Relaxed structures from a DFT study of these cases:
- the reaction OH* + EtOH → OEt* + H2O (EtOH = ethanol) on methylated amorphous SiO2 (a model of SiOCH), with 2.8 Si-CH3 and 1.4 OH per nm²
- the reaction EtOH → OEt* + H* (by O-H scission, opening one of the surface's Si-O bonds; EtOH = ethanol) on methylated amorphous SiO2 (a model of SiOCH), with 2.8 Si-CH3 and 1.4 OH per nm²
- ethanol adsorbed on methylated amorphous SiO2 (a model of SiOCH), with 2.8 Si-CH3 and 1.4 OH per nm²

They can include metastable forms and reference structures, such as a clean host or a free molecule. Learned potentials proposed many of the starting structures, and made any amorphous part.

A slab (C6H26O57Si29), relaxed in r2SCAN+rVV10 with the first 34 atoms held:
118
Lattice="12.0481 0 0 -0.1842 12.0409 0 0 0 30" pbc="T T F"
H 6.495 8.504 6
H 1.397 2.37 6.221
H 5.891 4.253 6.189
H 11.44 11.547 6.236
O 0.269 11.59 6.618
O 0.771 2.226 6.933
O 8.161 3.645 7.092
H 10.634 4.226 7.212
Si 6.606 3.958 7.436
Si 6.571 8.685 7.449
Si 0.771 0.764 7.654
O 7.192 10.182 7.744
H 2.94 4.14 7.884
Si 9.444 3.98 8.027
O 5.941 2.668 8.148
O 7.549 7.546 8.092
O 5.076 8.57 8.086
O 2.237 0.405 8.21
O 6.488 5.182 8.481
O 9.145 0.083 8.704
O 11.695 0.874 8.784
O 9.067 5.368 8.81
O 3.884 10.753 8.875
O 9.703 2.679 8.951
Si 7.654 6.183 8.968
Si 7.948 10.878 9
Si 3.326 0.06 9.346
Si 10.2 1.178 9.301
Si 4.285 9.267 9.312
O 8.806 9.659 9.647
O 2.968 8.441 9.835
O 6.863 11.426 10.101
O 5.329 9.28 10.562
O 2.308 11.819 10.685
Si 3.01 4.296 9.331
O 3.003 5.892 9.463
O 4.473 1.164 9.663
Si 5.366 2.516 9.67
O 4.38 3.745 9.989
O 1.799 3.6 10.157
O 7.308 6.467 10.515
Si 2.85 7.021 10.577
O 6.537 2.636 10.806
O 10.322 1.084 10.904
Si 9.206 9.486 11.213
O 1.413 6.793 11.296
O 10.683 10.037 11.483
O 11.73 3.244 11.559
O 4.144 7.022 11.571
Si 1.3 3.312 11.674
O 9.024 7.972 11.719
Si 7.091 11.466 11.714
Si 10.466 2.317 11.945
O 9.043 3.149 11.881
Si 4.975 8.391 11.911
Si 7.575 2.416 12.037
Si 7.681 7.093 11.95
Si 2.012 0.296 12.133
O 7.921 0.849 12.059
O 8.178 10.354 12.096
O 1.983 1.931 12.221
O 0.321 11.842 12.337
O 6.414 7.964 12.516
O 1.686 4.573 12.653
O 5.862 11.256 12.745
Si 1.16 6.122 12.758
Si 11.436 10.618 12.789
O 3.975 9.226 12.866
O 8.005 5.962 13.031
O 2.762 11.609 13.24
O 0.291 9.366 13.276
O 10.754 1.801 13.432
O 11.701 6.135 13.362
O 7.055 2.763 13.535
O 1.934 7.175 13.746
H 9.223 3.887 13.754
Si 3.363 10.271 13.938
O 10.413 11.239 13.895
Si 1.132 8.482 14.339
Si 5.964 11.249 14.409
Si 10.303 0.693 14.534
O 9.165 4.283 14.634
Si 8.499 5.774 14.573
H 7.047 9.121 14.74
H 8.274 10.38 14.71
O 8.74 0.997 14.808
O 6.19 0.735 14.924
Si 7.36 1.863 14.902
Si 11.293 6.495 14.938
O 9.703 6.819 14.948
O 2.265 9.508 14.885
O 4.53 10.7 14.946
H 1.937 2.511 15.04
C 7.274 10.14 15.058
H 6.221 5.483 15.421
O 0.053 7.873 15.376
C 7.097 6.057 15.725
H 6.827 7.115 15.712
H 3.54 0.768 15.834
H 11.421 4.189 15.787
O 11.074 0.873 15.924
O 1.588 0.083 16.025
H 11.997 0.552 16.006
C 2.15 2.393 16.105
H 0.869 5.097 16.083
C 11.826 5.157 16.078
H 7.262 10.171 16.15
H 1.713 11.215 16.112
C 2.634 0.997 16.401
H 2.915 3.121 16.382
C 7.226 2.768 16.491
H 6.327 3.384 16.53
H 1.241 2.616 16.664
H 8.094 3.387 16.696
H 7.349 5.794 16.753
H 11.506 5.374 17.1
H 7.143 2.012 17.275
H 2.854 0.879 17.467

A slab (C6H26O57Si29), relaxed in r2SCAN+rVV10 with the first 34 atoms held:
118
Lattice="12.0481 0 0 -0.1842 12.0409 0 0 0 30" pbc="T T F"
H 6.495 8.504 6
H 1.397 2.37 6.221
H 5.891 4.253 6.189
H 11.44 11.547 6.236
O 0.269 11.59 6.618
O 0.771 2.226 6.933
O 8.161 3.645 7.092
H 10.634 4.226 7.212
Si 6.606 3.958 7.436
Si 6.571 8.685 7.449
Si 0.771 0.764 7.654
O 7.192 10.182 7.744
H 2.94 4.14 7.884
Si 9.444 3.98 8.027
O 5.941 2.668 8.148
O 7.549 7.546 8.092
O 5.076 8.57 8.086
O 2.237 0.405 8.21
O 6.488 5.182 8.481
O 9.145 0.083 8.704
O 11.695 0.874 8.784
O 9.067 5.368 8.81
O 3.884 10.753 8.875
O 9.703 2.679 8.951
Si 7.654 6.183 8.968
Si 7.948 10.878 9
Si 3.326 0.06 9.346
Si 10.2 1.178 9.301
Si 4.285 9.267 9.312
O 8.806 9.659 9.647
O 2.968 8.441 9.835
O 6.863 11.426 10.101
O 5.329 9.28 10.562
O 2.308 11.819 10.685
Si 3.015 4.3 9.332
O 3.009 5.894 9.474
O 4.471 1.165 9.664
Si 5.368 2.516 9.671
O 4.383 3.746 9.99
O 1.802 3.601 10.153
O 7.299 6.469 10.513
Si 2.844 7.026 10.585
O 6.535 2.629 10.813
O 10.325 1.086 10.903
Si 9.198 9.481 11.214
O 1.404 6.793 11.298
O 11.726 3.256 11.543
O 10.676 10.029 11.476
O 4.129 7.036 11.59
Si 1.294 3.322 11.667
O 9.014 7.968 11.72
Si 7.092 11.47 11.715
Si 10.466 2.326 11.935
O 9.043 3.154 11.871
Si 4.966 8.404 11.917
Si 7.58 2.414 12.041
Si 7.668 7.092 11.951
Si 1.994 0.3 12.121
O 7.933 0.849 12.059
O 8.17 10.35 12.097
O 1.97 1.934 12.218
O 0.306 11.843 12.319
O 6.404 7.968 12.519
O 1.681 4.577 12.651
O 5.859 11.274 12.743
Si 1.15 6.127 12.764
Si 11.426 10.615 12.78
O 3.967 9.264 12.853
O 7.987 5.956 13.027
O 0.291 9.373 13.266
O 2.717 11.639 13.282
O 10.766 1.813 13.421
O 11.692 6.124 13.371
O 7.074 2.761 13.542
H 9.227 3.896 13.755
O 1.922 7.178 13.752
O 10.405 11.247 13.879
Si 3.353 10.279 13.955
Si 1.124 8.494 14.344
H 3.786 2.369 14.448
Si 5.966 11.256 14.41
Si 10.327 0.703 14.528
O 9.17 4.295 14.633
Si 8.486 5.779 14.57
H 7.055 9.121 14.695
H 8.271 10.39 14.733
O 8.771 1.004 14.829
H 1.341 2.828 14.822
O 6.221 0.737 14.929
Si 7.386 1.867 14.915
Si 11.274 6.509 14.941
O 9.684 6.835 14.933
O 2.261 9.509 14.878
O 4.523 10.731 14.942
H 2.265 0.584 14.987
C 7.265 10.131 15.05
H 3.539 3.865 15.349
C 3.423 2.779 15.393
H 6.216 5.462 15.421
O 0.034 7.886 15.368
C 1.973 2.421 15.62
O 1.779 1 15.712
C 7.081 6.055 15.719
H 6.794 7.108 15.688
H 11.409 4.213 15.84
H 0.08 0.792 15.859
O 11.149 0.878 15.889
C 11.793 5.195 16.115
H 7.227 10.128 16.142
H 4.046 2.385 16.197
H 0.836 5.156 16.151
C 7.256 2.778 16.5
H 6.373 3.415 16.531
H 1.607 2.818 16.567
H 8.138 3.376 16.711
H 7.334 5.811 16.751
H 11.445 5.433 17.122
H 7.148 2.025 17.285

A slab (C6H26O57Si29), relaxed in r2SCAN+rVV10 with the first 34 atoms held:
118
Lattice="12.0481 0 0 -0.1842 12.0409 0 0 0 30" pbc="T T F"
H 6.495 8.504 6
H 1.397 2.37 6.221
H 5.891 4.253 6.189
H 11.44 11.547 6.236
O 0.269 11.59 6.618
O 0.771 2.226 6.933
O 8.161 3.645 7.092
H 10.634 4.226 7.212
Si 6.606 3.958 7.436
Si 6.571 8.685 7.449
Si 0.771 0.764 7.654
O 7.192 10.182 7.744
H 2.94 4.14 7.884
Si 9.444 3.98 8.027
O 5.941 2.668 8.148
O 7.549 7.546 8.092
O 5.076 8.57 8.086
O 2.237 0.405 8.21
O 6.488 5.182 8.481
O 9.145 0.083 8.704
O 11.695 0.874 8.784
O 9.067 5.368 8.81
O 3.884 10.753 8.875
O 9.703 2.679 8.951
Si 7.654 6.183 8.968
Si 7.948 10.878 9
Si 3.326 0.06 9.346
Si 10.2 1.178 9.301
Si 4.285 9.267 9.312
O 8.806 9.659 9.647
O 2.968 8.441 9.835
O 6.863 11.426 10.101
O 5.329 9.28 10.562
O 2.308 11.819 10.685
Si 3.026 4.307 9.326
O 3.033 5.901 9.458
O 4.472 1.164 9.662
Si 5.369 2.513 9.671
O 4.385 3.743 9.992
O 1.803 3.622 10.146
O 7.306 6.464 10.516
Si 2.857 7.021 10.578
O 6.534 2.625 10.814
O 10.324 1.085 10.903
Si 9.202 9.482 11.214
O 1.417 6.761 11.285
O 11.723 3.26 11.52
O 10.677 10.033 11.486
Si 1.29 3.319 11.649
O 4.138 7.032 11.585
O 9.021 7.967 11.717
Si 7.093 11.468 11.715
Si 10.464 2.333 11.924
O 9.038 3.156 11.866
Si 4.972 8.402 11.919
Si 7.579 2.41 12.04
Si 7.677 7.091 11.952
Si 2.002 0.293 12.131
O 7.938 0.846 12.058
O 8.17 10.346 12.096
O 1.967 1.936 12.207
O 0.312 11.84 12.328
O 6.412 7.966 12.517
O 1.67 4.555 12.667
O 5.863 11.275 12.744
Si 1.153 6.117 12.757
Si 11.427 10.618 12.794
O 3.979 9.25 12.866
O 8 5.961 13.033
O 0.273 9.367 13.29
O 2.739 11.619 13.257
O 10.771 1.833 13.414
O 11.694 6.123 13.357
O 7.077 2.752 13.544
H 9.214 3.885 13.743
O 1.926 7.175 13.735
O 10.402 11.261 13.884
Si 3.355 10.28 13.955
Si 1.129 8.483 14.347
Si 5.968 11.25 14.41
Si 10.338 0.721 14.521
H 1.554 2.632 14.533
O 9.17 4.278 14.624
Si 8.499 5.769 14.575
H 7.049 9.115 14.727
H 8.276 10.376 14.689
O 8.777 0.999 14.831
O 6.223 0.731 14.937
H 3.55 1.563 14.911
Si 7.39 1.858 14.916
Si 11.296 6.479 14.94
O 2.267 9.498 14.878
O 4.531 10.72 14.946
O 9.706 6.808 14.954
C 7.278 10.133 15.045
O 1.559 2.03 15.283
H 6.226 5.464 15.423
O 0.058 7.852 15.379
C 2.913 1.873 15.744
C 7.097 6.044 15.727
H 6.82 7.1 15.712
H 0.05 1.269 15.762
H 11.417 4.165 15.783
O 11.191 0.918 15.864
H 3.28 2.834 16.122
H 0.873 5.06 16.072
C 11.831 5.131 16.069
H 7.277 10.163 16.137
C 7.246 2.764 16.503
H 6.332 3.358 16.547
H 2.323 11.931 16.465
H 8.1 3.402 16.706
C 2.911 0.834 16.834
H 7.35 5.784 16.755
H 11.519 5.348 17.093
H 3.929 0.653 17.178
H 7.184 2.006 17.288
H 2.304 1.161 17.68

A slab (C6H26O57Si29), relaxed in r2SCAN+rVV10 with the first 34 atoms held:
118
Lattice="12.0481 0 0 -0.1842 12.0409 0 0 0 30" pbc="T T F"
H 6.495 8.504 6
H 1.397 2.37 6.221
H 5.891 4.253 6.189
H 11.44 11.547 6.236
O 0.269 11.59 6.618
O 0.771 2.226 6.933
O 8.161 3.645 7.092
H 10.634 4.226 7.212
Si 6.606 3.958 7.436
Si 6.571 8.685 7.449
Si 0.771 0.764 7.654
O 7.192 10.182 7.744
H 2.94 4.14 7.884
Si 9.444 3.98 8.027
O 5.941 2.668 8.148
O 7.549 7.546 8.092
O 5.076 8.57 8.086
O 2.237 0.405 8.21
O 6.488 5.182 8.481
O 9.145 0.083 8.704
O 11.695 0.874 8.784
O 9.067 5.368 8.81
O 3.884 10.753 8.875
O 9.703 2.679 8.951
Si 7.654 6.183 8.968
Si 7.948 10.878 9
Si 3.326 0.06 9.346
Si 10.2 1.178 9.301
Si 4.285 9.267 9.312
O 8.806 9.659 9.647
O 2.968 8.441 9.835
O 6.863 11.426 10.101
O 5.329 9.28 10.562
O 2.308 11.819 10.685
Si 3.016 4.298 9.331
O 3.017 5.894 9.464
O 4.474 1.163 9.663
Si 5.368 2.514 9.67
O 4.383 3.744 9.991
O 1.802 3.605 10.155
O 7.311 6.462 10.517
Si 2.854 7.022 10.578
O 6.538 2.631 10.809
O 10.326 1.086 10.903
Si 9.2 9.487 11.215
O 1.414 6.783 11.29
O 10.672 10.043 11.492
O 11.731 3.253 11.552
O 4.14 7.03 11.58
Si 1.301 3.315 11.67
O 9.027 7.97 11.717
Si 7.088 11.471 11.716
Si 10.47 2.323 11.938
O 9.046 3.153 11.875
Si 4.981 8.393 11.916
Si 7.581 2.415 12.037
Si 7.687 7.088 11.951
Si 2.002 0.292 12.128
O 7.933 0.849 12.057
O 8.162 10.346 12.098
O 1.975 1.928 12.215
O 0.314 11.837 12.338
O 6.419 7.959 12.515
O 1.692 4.571 12.655
O 5.857 11.286 12.75
Si 1.163 6.121 12.757
Si 11.428 10.616 12.799
O 4.004 9.232 12.89
O 8.017 5.961 13.034
O 2.754 11.6 13.226
O 0.271 9.359 13.291
O 10.76 1.81 13.426
O 11.705 6.124 13.362
O 7.067 2.764 13.536
H 9.228 3.884 13.742
O 1.934 7.179 13.739
Si 3.357 10.276 13.946
O 10.41 11.248 13.903
Si 1.131 8.482 14.348
Si 5.948 11.275 14.416
Si 10.315 0.706 14.535
O 9.174 4.272 14.626
Si 8.511 5.766 14.575
H 7.01 9.133 14.733
H 8.247 10.383 14.718
O 8.753 1 14.822
H 3.244 1.65 14.779
O 6.198 0.758 14.939
Si 7.377 1.875 14.91
Si 11.31 6.474 14.943
O 2.265 9.506 14.88
O 9.72 6.798 14.966
O 4.503 10.756 14.957
H 1.771 2.557 15.145
C 7.244 10.147 15.061
H 6.23 5.479 15.421
O 0.068 7.849 15.388
C 2.499 1.854 15.554
C 7.108 6.051 15.725
H 6.842 7.11 15.708
O 1.746 0.659 15.82
H 11.434 4.159 15.776
H 0.022 0.747 15.945
O 11.106 0.907 15.913
H 0.899 5.053 16.048
C 11.855 5.121 16.064
H 7.229 10.169 16.153
H 2.155 12.024 16.167
C 7.255 2.78 16.499
H 6.36 3.4 16.547
H 3.678 3.337 16.559
H 8.129 3.393 16.701
C 3.157 2.407 16.797
H 7.359 5.79 16.753
H 11.56 5.334 17.094
H 3.897 1.705 17.188
H 7.173 2.022 17.282
H 2.419 2.612 17.574

A slab (C6H26O57Si29), relaxed in r2SCAN+rVV10 with the first 34 atoms held:
118
Lattice="12.0481 0 0 -0.1842 12.0409 0 0 0 30" pbc="T T F"
H 6.495 8.504 6
H 1.397 2.37 6.221
H 5.891 4.253 6.189
H 11.44 11.547 6.236
O 0.269 11.59 6.618
O 0.771 2.226 6.933
O 8.161 3.645 7.092
H 10.634 4.226 7.212
Si 6.606 3.958 7.436
Si 6.571 8.685 7.449
Si 0.771 0.764 7.654
O 7.192 10.182 7.744
H 2.94 4.14 7.884
Si 9.444 3.98 8.027
O 5.941 2.668 8.148
O 7.549 7.546 8.092
O 5.076 8.57 8.086
O 2.237 0.405 8.21
O 6.488 5.182 8.481
O 9.145 0.083 8.704
O 11.695 0.874 8.784
O 9.067 5.368 8.81
O 3.884 10.753 8.875
O 9.703 2.679 8.951
Si 7.654 6.183 8.968
Si 7.948 10.878 9
Si 3.326 0.06 9.346
Si 10.2 1.178 9.301
Si 4.285 9.267 9.312
O 8.806 9.659 9.647
O 2.968 8.441 9.835
O 6.863 11.426 10.101
O 5.329 9.28 10.562
O 2.308 11.819 10.685
Si 3.011 4.297 9.331
O 3.006 5.893 9.465
O 4.473 1.164 9.663
Si 5.366 2.516 9.67
O 4.38 3.745 9.99
O 1.798 3.602 10.155
O 7.308 6.466 10.515
Si 2.85 7.022 10.578
O 6.537 2.634 10.808
O 10.323 1.084 10.904
Si 9.205 9.486 11.213
O 1.412 6.792 11.296
O 10.681 10.037 11.485
O 11.729 3.246 11.557
O 4.142 7.025 11.574
Si 1.299 3.313 11.672
O 9.023 7.971 11.719
Si 7.091 11.467 11.714
Si 10.466 2.319 11.943
O 9.042 3.151 11.879
Si 4.974 8.393 11.913
Si 7.576 2.416 12.038
Si 7.68 7.093 11.95
Si 2.011 0.296 12.132
O 7.923 0.849 12.059
O 8.176 10.353 12.097
O 1.983 1.931 12.216
O 0.321 11.842 12.338
O 6.413 7.965 12.516
O 1.687 4.572 12.651
O 5.862 11.261 12.746
Si 1.161 6.12 12.758
Si 11.436 10.618 12.79
O 3.977 9.231 12.869
O 8.004 5.962 13.031
O 2.762 11.611 13.24
O 0.291 9.366 13.276
O 10.755 1.803 13.43
O 11.702 6.132 13.365
O 7.059 2.761 13.537
O 1.935 7.173 13.745
H 9.224 3.888 13.754
Si 3.361 10.275 13.942
O 10.416 11.241 13.898
Si 1.134 8.481 14.338
Si 5.964 11.251 14.41
Si 10.31 0.697 14.535
O 9.166 4.285 14.634
Si 8.499 5.776 14.573
H 7.05 9.121 14.731
H 8.274 10.383 14.712
O 8.747 1 14.815
H 2.442 2.297 14.823
O 6.196 0.735 14.929
Si 7.365 1.864 14.905
Si 11.294 6.495 14.939
O 9.704 6.82 14.948
O 2.266 9.505 14.886
O 4.529 10.705 14.948
C 7.273 10.139 15.055
H 6.221 5.487 15.421
O 0.055 7.872 15.376
C 7.098 6.06 15.726
H 6.829 7.118 15.712
H 11.416 4.191 15.796
O 11.092 0.881 15.919
C 2.365 2.324 15.91
O 1.601 0.07 16.017
H 12.015 0.556 15.996
H 0.864 5.099 16.096
C 11.821 5.16 16.086
H 7.258 10.163 16.148
H 3.605 0.584 16.19
H 1.368 2.674 16.181
H 1.677 11.197 16.178
H 3.096 3.041 16.288
C 2.627 0.961 16.498
C 7.228 2.772 16.492
H 6.331 3.389 16.528
H 8.097 3.389 16.699
H 7.35 5.795 16.753
H 11.497 5.381 17.105
H 7.142 2.017 17.278
H 2.593 0.993 17.593

A slab (C6H26O57Si29), relaxed in r2SCAN+rVV10 with the first 34 atoms held:
118
Lattice="12.0481 0 0 -0.1842 12.0409 0 0 0 30" pbc="T T F"
H 6.495 8.504 6
H 1.397 2.37 6.221
H 5.891 4.253 6.189
H 11.44 11.547 6.236
O 0.269 11.59 6.618
O 0.771 2.226 6.933
O 8.161 3.645 7.092
H 10.634 4.226 7.212
Si 6.606 3.958 7.436
Si 6.571 8.685 7.449
Si 0.771 0.764 7.654
O 7.192 10.182 7.744
H 2.94 4.14 7.884
Si 9.444 3.98 8.027
O 5.941 2.668 8.148
O 7.549 7.546 8.092
O 5.076 8.57 8.086
O 2.237 0.405 8.21
O 6.488 5.182 8.481
O 9.145 0.083 8.704
O 11.695 0.874 8.784
O 9.067 5.368 8.81
O 3.884 10.753 8.875
O 9.703 2.679 8.951
Si 7.654 6.183 8.968
Si 7.948 10.878 9
Si 3.326 0.06 9.346
Si 10.2 1.178 9.301
Si 4.285 9.267 9.312
O 8.806 9.659 9.647
O 2.968 8.441 9.835
O 6.863 11.426 10.101
O 5.329 9.28 10.562
O 2.308 11.819 10.685
Si 3.012 4.296 9.329
O 3.008 5.889 9.481
O 4.474 1.163 9.662
Si 5.366 2.515 9.671
O 4.379 3.742 9.993
O 1.792 3.584 10.127
O 7.308 6.461 10.518
Si 2.839 7.027 10.584
O 6.532 2.63 10.815
O 10.319 1.08 10.903
Si 9.198 9.482 11.214
O 1.392 6.808 11.283
O 11.717 3.254 11.527
O 10.676 10.03 11.478
Si 1.286 3.315 11.644
O 4.122 7.037 11.596
O 9.015 7.969 11.722
Si 7.091 11.471 11.715
Si 10.463 2.325 11.927
O 9.04 3.154 11.869
Si 4.966 8.406 11.92
Si 7.578 2.415 12.041
Si 7.673 7.089 11.957
Si 2.001 0.3 12.127
O 7.933 0.85 12.061
O 8.174 10.354 12.098
O 1.962 1.935 12.203
O 0.311 11.839 12.324
O 6.403 7.961 12.517
O 1.673 4.584 12.603
Si 1.144 6.128 12.745
O 5.861 11.278 12.746
Si 11.439 10.604 12.777
O 3.981 9.259 12.873
O 7.996 5.967 13.047
O 0.289 9.36 13.272
O 2.727 11.626 13.261
O 10.767 1.808 13.413
O 11.694 6.131 13.358
O 7.078 2.763 13.543
H 3.753 3.637 13.613
H 9.223 3.901 13.737
O 1.936 7.181 13.721
O 10.427 11.235 13.895
Si 3.352 10.29 13.958
Si 1.138 8.481 14.342
Si 5.962 11.262 14.413
Si 10.321 0.694 14.504
O 9.167 4.277 14.625
H 3.624 5.663 14.57
Si 8.505 5.773 14.588
C 3.881 3.717 14.697
H 7.046 9.123 14.702
H 8.268 10.387 14.736
O 8.778 1.009 14.828
O 6.227 0.744 14.932
Si 7.389 1.874 14.918
H 4.956 3.649 14.901
Si 11.309 6.476 14.948
O 2.263 9.507 14.879
O 4.521 10.742 14.949
O 9.717 6.806 14.963
H 3.538 1.635 15.099
C 7.26 10.134 15.053
H 2.076 2.647 15.158
O 3.364 4.961 15.174
C 3.141 2.605 15.401
O 0.063 7.862 15.373
H 6.232 5.478 15.485
H 6.844 7.114 15.735
H 11.439 4.17 15.789
C 7.117 6.056 15.754
O 11.143 0.887 15.883
H 11.983 0.441 15.996
H 0.914 5.061 16.01
C 11.872 5.133 16.062
H 7.223 10.132 16.146
H 3.25 2.703 16.483
C 7.288 2.761 16.518
H 6.397 3.384 16.597
H 8.169 3.366 16.716
H 7.39 5.809 16.781
H 11.602 5.354 17.098
H 7.216 1.989 17.289

A slab (C6H26O57Si29), relaxed in r2SCAN+rVV10 with the first 34 atoms held:
118
Lattice="12.0481 0 0 -0.1842 12.0409 0 0 0 30" pbc="T T F"
H 6.495 8.504 6
H 1.397 2.37 6.221
H 5.891 4.253 6.189
H 11.44 11.547 6.236
O 0.269 11.59 6.618
O 0.771 2.226 6.933
O 8.161 3.645 7.092
H 10.634 4.226 7.212
Si 6.606 3.958 7.436
Si 6.571 8.685 7.449
Si 0.771 0.764 7.654
O 7.192 10.182 7.744
H 2.94 4.14 7.884
Si 9.444 3.98 8.027
O 5.941 2.668 8.148
O 7.549 7.546 8.092
O 5.076 8.57 8.086
O 2.237 0.405 8.21
O 6.488 5.182 8.481
O 9.145 0.083 8.704
O 11.695 0.874 8.784
O 9.067 5.368 8.81
O 3.884 10.753 8.875
O 9.703 2.679 8.951
Si 7.654 6.183 8.968
Si 7.948 10.878 9
Si 3.326 0.06 9.346
Si 10.2 1.178 9.301
Si 4.285 9.267 9.312
O 8.806 9.659 9.647
O 2.968 8.441 9.835
O 6.863 11.426 10.101
O 5.329 9.28 10.562
O 2.308 11.819 10.685
Si 2.957 4.266 9.31
O 2.856 5.853 9.531
O 4.453 1.173 9.644
Si 5.318 2.533 9.642
O 1.746 3.423 9.977
O 4.336 3.764 9.974
O 7.313 6.452 10.521
Si 2.947 7.02 10.606
O 6.48 2.648 10.751
O 10.303 1.155 10.924
Si 9.162 9.508 11.251
O 11.709 3.307 11.446
Si 1.279 3.191 11.511
O 4.3 7.005 11.493
O 8.939 3.268 11.645
O 1.651 6.827 11.578
O 9.026 7.973 11.698
O 10.594 10.05 11.741
Si 7.059 11.534 11.712
Si 10.369 2.502 11.848
Si 5.034 8.405 11.927
Si 7.523 2.511 11.964
Si 7.706 7.074 11.953
Si 1.937 0.236 12.114
O 7.865 0.933 12.089
O 1.921 1.856 12.141
O 8.076 10.354 12.086
H 1.128 8.225 12.168
O 1.9 4.356 12.441
O 0.216 11.902 12.362
O 6.465 7.971 12.541
O 0.923 9.007 12.705
O 5.793 11.34 12.697
Si 1.549 5.85 12.9
O 4.011 9.179 12.909
O 8.062 5.954 13.038
Si 11.111 10.968 12.975
O 2.711 11.588 13.208
O 6.962 2.978 13.406
O 10.517 2.302 13.454
O 0.044 5.925 13.468
O 9.878 11.835 13.571
Si 3.344 10.273 13.926
O 2.608 6.409 13.969
H 9.624 3.869 14.254
H 4.428 5.517 14.302
Si 0.769 9.134 14.305
O 11.671 10.288 14.352
Si 5.892 11.416 14.36
Si 10.035 1.128 14.482
Si 8.639 5.883 14.564
O 9.959 6.835 14.687
H 7.173 9.405 14.664
O 6.062 0.929 14.782
Si 7.093 2.182 14.846
C 3.497 5.712 14.847
H 8.261 10.775 14.803
O 9.082 4.352 14.892
Si 11.531 6.502 14.902
O 2.205 9.617 14.872
O 4.511 10.77 14.91
O 8.573 1.51 15.017
H 3.065 4.743 15.123
C 7.267 10.42 15.055
O 0.266 7.895 15.189
H 6.421 5.957 15.597
O 11.044 1.023 15.74
H 7.221 7.526 15.66
H 11.603 0.241 15.77
C 7.375 6.451 15.766
H 4.219 7.511 15.783
H 5.677 3.738 16.087
H 11.449 4.349 16.101
C 3.736 6.574 16.065
H 7.163 10.385 16.142
C 6.583 3.169 16.305
C 11.874 5.336 16.281
H 0.904 5.228 16.421
H 2.791 6.819 16.551
H 7.356 3.847 16.651
H 4.375 6.055 16.782
H 7.684 6.262 16.796
H 6.342 2.471 17.11
H 11.458 5.716 17.217

A slab (C4H20O56Si29), relaxed in r2SCAN+rVV10 with the first 34 atoms held:
109
Lattice="12.0481 0 0 -0.1842 12.0409 0 0 0 30" pbc="T T F"
H 6.495 8.504 6
H 1.397 2.37 6.221
H 5.891 4.253 6.189
H 11.44 11.547 6.236
O 0.269 11.59 6.618
O 0.771 2.226 6.933
O 8.161 3.645 7.092
H 10.634 4.226 7.212
Si 6.606 3.958 7.436
Si 6.571 8.685 7.449
Si 0.771 0.764 7.654
O 7.192 10.182 7.744
H 2.94 4.14 7.884
Si 9.444 3.98 8.027
O 5.941 2.668 8.148
O 7.549 7.546 8.092
O 5.076 8.57 8.086
O 2.237 0.405 8.21
O 6.488 5.182 8.481
O 9.145 0.083 8.704
O 11.695 0.874 8.784
O 9.067 5.368 8.81
O 3.884 10.753 8.875
O 9.703 2.679 8.951
Si 7.654 6.183 8.968
Si 7.948 10.878 9
Si 3.326 0.06 9.346
Si 10.2 1.178 9.301
Si 4.285 9.267 9.312
O 8.806 9.659 9.647
O 2.968 8.441 9.835
O 6.863 11.426 10.101
O 5.329 9.28 10.562
O 2.308 11.819 10.685
Si 3.015 4.297 9.331
O 3.01 5.892 9.47
O 4.473 1.164 9.663
Si 5.367 2.515 9.67
O 4.384 3.745 9.99
O 1.802 3.596 10.151
O 7.306 6.464 10.516
Si 2.849 7.024 10.581
O 6.537 2.626 10.81
O 10.325 1.085 10.903
Si 9.2 9.481 11.212
O 1.408 6.793 11.292
O 11.727 3.258 11.547
O 10.679 10.029 11.475
O 4.135 7.033 11.583
Si 1.299 3.316 11.668
O 9.017 7.968 11.72
Si 7.092 11.467 11.715
Si 10.468 2.328 11.931
O 9.042 3.152 11.874
Si 4.967 8.402 11.919
Si 7.578 2.411 12.039
Si 7.673 7.091 11.953
Si 2.007 0.296 12.131
O 7.934 0.846 12.063
O 8.177 10.353 12.097
O 1.966 1.929 12.217
O 0.317 11.831 12.333
O 6.407 7.966 12.517
O 1.689 4.575 12.643
O 5.862 11.266 12.743
Si 1.16 6.122 12.756
Si 11.438 10.6 12.778
O 3.972 9.25 12.866
O 7.999 5.963 13.035
O 0.28 9.349 13.276
O 2.734 11.622 13.265
O 10.764 1.804 13.417
O 11.701 6.126 13.359
O 7.071 2.757 13.54
H 9.214 3.893 13.739
O 1.936 7.171 13.743
O 10.42 11.232 13.892
Si 3.353 10.282 13.956
Si 1.135 8.477 14.345
Si 5.964 11.246 14.41
Si 10.316 0.69 14.505
O 9.166 4.279 14.624
Si 8.5 5.772 14.576
H 7.052 9.11 14.696
H 8.273 10.373 14.728
O 8.777 1.017 14.838
O 6.228 0.726 14.929
Si 7.378 1.867 14.912
Si 11.301 6.481 14.939
O 2.256 9.509 14.88
O 4.528 10.715 14.948
O 9.71 6.809 14.953
C 7.266 10.12 15.047
H 6.23 5.469 15.438
O 0.058 7.858 15.38
C 7.101 6.056 15.73
H 6.821 7.111 15.701
H 11.433 4.167 15.771
O 11.145 0.871 15.883
H 11.981 0.415 15.984
H 0.878 5.074 16.079
C 11.835 5.134 16.07
H 7.231 10.119 16.139
C 7.234 2.774 16.498
H 6.325 3.374 16.535
H 8.092 3.407 16.702
H 7.359 5.811 16.761
H 11.512 5.341 17.092
H 7.162 2.019 17.284
